Computed properties of Li2IrI6 (P-31m)

Li2IrI6 was modelled from Li2IrBr6 (P-31m; itself a constructed crystal) by replacing Br by I.

How was it computed?
We optimised the atoms and lattice with plane-wave r2SCAN+D3(BJ) in our DFT code, keeping the symmetry. We then ran PBEsol+SOC (VASP) on the result. For comparison we relaxed it with the hybrid HSE06+D3(BJ) (our DFT code).

Computing times, on virtual CPUs of a shared AMD EPYC server
Method | k-points | One run
r2SCAN+D3(BJ) (our DFT code) | 6×6×5 | 54 s on 1 CPU
PBEsol+SOC (VASP) | 6×6×5 | not given
LAK (VASP) | 6×6×5 | not given
SCAN+rVV10 (VASP) | 6×6×5 | not given
HSE06+D3(BJ) (our DFT code) | 6×6×5 | 54 s on 8 CPUs
One run is the wall time to compute the 9-atom cell from scratch, at fixed geometry with those k-points, plus any analysis of its bands, orbitals and charges, which differs between methods.

The formation energy's elemental references include the I2 molecule. HSE06+D3(BJ) (our DFT code): In tests on layered crystals, this functional made a layer's own lattice about 1% too small, and put the layers about 3% too close. HSE06+D3(BJ) tends to make a metal's bands too wide and its moments too large, so a GGA is often nearer to measurement. The density of states is a broadened average over interpolated bands, and can be 20% or more from the value at the Fermi level itself. A review of the runs doubts the band gap from r2SCAN+D3(BJ) (our DFT code), LAK (VASP), SCAN+rVV10 (VASP) and HSE06+D3(BJ) (our DFT code), as a missing or small moment may come from starting with too little spin, or none.

Where are the atoms?
data_Li2IrI6
_symmetry_space_group_name_H-M 'P-31m'
_symmetry_Int_Tables_number 162
_cell_length_a 7.077
_cell_length_b 7.077
_cell_length_c 6.47
_cell_angle_alpha 90
_cell_angle_beta 90
_cell_angle_gamma 120
loop_
_atom_site_label
_atom_site_fract_x
_atom_site_fract_y
_atom_site_fract_z
Li1 0.3333 0.6667 0
I1 0 0.3104 0.2385
Ir1 0 0 0

What is known of its stability?
At 0 K, r2SCAN+D3(BJ) finds almost no stiffness against one strain.

What does the calculation predict?
Method | Formation energy (eV/atom) | Volume per atom (Å³) | Density of states within 0.4 eV of E_F (states/eV per atom)
r2SCAN+D3(BJ) | −0.890 | 31.19 | 0.73
HSE06+D3(BJ) | −0.960 | 28.51 | 0.50
PBEsol+SOC | n/a | n/a | 0.57

It has no band gap in r2SCAN+D3(BJ), and the states at the Fermi level are mainly I p and Ir d. It has none in HSE06+D3(BJ) either. Local-orbital vdW-DF2 in the program SIESTA disagrees on the volume per atom, giving 34.72 Å³.